Relaxed crystal structures

Ba7Bi4O (C2/m), relaxed in r2SCAN+rVV10:
{"group": "C2/m", "cell": {"a": 18.306, "b": 5.809, "c": 12.492, "beta": 127.83}, "sites": [["Ba", "2a", 0, 0, 0], ["Ba", "4i", 0.1411, 0, 0.5367], ["Ba", "4i", 0.2907, 0, 0.1395], ["Ba", "4i", 0.4318, 0, 0.7636], ["Bi", "4i", 0.0806, 0, 0.7864], ["Bi", "4i", 0.2215, 0, 0.3361], ["O", "2b", 0, 0.5, 0]]}

Ba6CeO8 (Fm-3m), relaxed in r2SCAN+rVV10:
{"group": "Fm-3m", "cell": {"a": 10.87}, "sites": [["Ba", "24d", 0, 0.25, 0.25], ["Ce", "4a", 0, 0, 0], ["O", "8c", 0.25, 0.25, 0.25], ["O", "24e", 0.2097, 0, 0]]}

Ba4CeO6 (R-3c), relaxed in r2SCAN+rVV10:
{"group": "R-3c", "cell": {"a": 10.571, "c": 12.987}, "sites": [["Ba", "18e", 0.3566, 0, 0.25], ["Ba", "6a", 0, 0, 0.25], ["Ce", "6b", 0, 0, 0], ["O", "36f", 0.1855, 0.0264, 0.1022]]}

Ba5SrO6 (C2/m), relaxed in r2SCAN+rVV10:
{"group": "C2/m", "cell": {"a": 6.686, "b": 11.582, "c": 6.675, "beta": 109.49}, "sites": [["Ba", "2a", 0, 0, 0], ["Ba", "4g", 0, 0.3351, 0], ["Ba", "4h", 0, 0.1671, 0.5], ["Sr", "2d", 0, 0.5, 0.5], ["O", "4i", 0.2611, 0, 0.7449], ["O", "8j", 0.2415, 0.3398, 0.7439]]}

Ba2(O2)F2 (C2/m), relaxed in r2SCAN+rVV10:
{"group": "C2/m", "cell": {"a": 7.719, "b": 4.024, "c": 6.888, "beta": 96.11}, "sites": [["Ba", "4i", 0.1379, 0, 0.2333], ["O", "4i", 0.4242, 0, 0.0567], ["F", "4i", 0.171, 0, 0.6207]]}

Ba5As2O2 (C2/m), relaxed in r2SCAN+rVV10:
{"group": "C2/m", "cell": {"a": 14.081, "b": 5.483, "c": 7.679, "beta": 111.36}, "sites": [["Ba", "2c", 0, 0, 0.5], ["Ba", "4i", 0.1478, 0, 0.046], ["Ba", "4i", 0.3447, 0, 0.6065], ["As", "4i", 0.3933, 0, 0.2065], ["O", "4i", 0.1544, 0, 0.3765]]}
